Relaxed point defects in Ta3W5 (Im-3m)

Each is one defect in a periodic cell, named by the atoms that it adds and removes. Nearby atoms may have rearranged, and its site needn't be the most stable one. Unless it was free, the lattice is the bulk crystal's, which may come from another functional.

One interstitial S atom (STa24W40), relaxed in r2SCAN with the lattice free:
65
Lattice="6.4349 6.4349 -6.5145 6.4349 6.4348 6.5146 6.4349 -6.4349 6.5145" pbc="T T T"
W 6.437 6.434 -6.43
Ta 6.437 6.434 -3.366
W 4.784 4.782 -1.72
W 8.089 4.782 -1.72
W 8.089 8.087 -1.72
W 1.654 1.652 -1.555
W 11.219 1.652 -1.555
W 11.219 11.216 -1.555
W 6.437 6.434 -0.574
Ta 3.241 -0.001 0.018
W 6.437 -0.001 0
Ta 9.633 -0.001 0.018
Ta 3.225 3.222 -0.002
Ta 6.437 3.217 -0.03
Ta 9.649 3.222 -0.002
Ta 12.872 3.238 0.018
Ta 9.654 6.434 -0.03
Ta 9.649 9.646 -0.002
Ta 12.872 9.63 0.018
W 1.63 1.628 1.62
W 4.843 1.617 1.623
W 8.03 1.617 1.623
W 11.243 1.628 1.62
W 11.254 4.841 1.623
S 6.437 6.434 1.562
W 11.254 8.028 1.623
W 11.243 11.241 1.62
W 4.798 4.796 1.66
W 8.075 4.796 1.66
W 8.075 8.073 1.66
Ta 3.241 -0.001 3.226
Ta 9.633 -0.001 3.226
W 3.224 3.222 3.248
W 9.649 3.222 3.248
Ta 12.872 3.238 3.226
W 9.649 9.647 3.248
Ta 12.872 9.63 3.226
Ta 6.437 -3.213 3.29
Ta 6.437 -0.001 3.251
Ta 6.437 3.211 3.29
Ta 9.66 6.434 3.29
Ta 12.872 6.434 3.251
Ta 16.084 6.434 3.29
Ta 6.437 6.434 3.752
W 11.219 1.652 4.795
W 4.83 -1.604 4.883
W 8.043 -1.604 4.883
W 4.83 1.603 4.883
W 8.043 1.603 4.883
W 11.268 4.828 4.883
W 14.475 4.828 4.883
W 11.268 8.041 4.883
W 14.475 8.041 4.883
W 8.089 4.782 4.959
W 6.437 -0.001 6.515
Ta 9.654 -0.001 6.484
Ta 9.66 3.211 6.513
Ta 12.872 3.217 6.484
W 8.055 -1.594 8.137
W 8.055 1.593 8.137
W 8.065 4.806 8.135
W 11.278 4.816 8.137
W 14.465 4.816 8.137
W 11.233 1.638 8.174
W 9.659 3.212 9.763
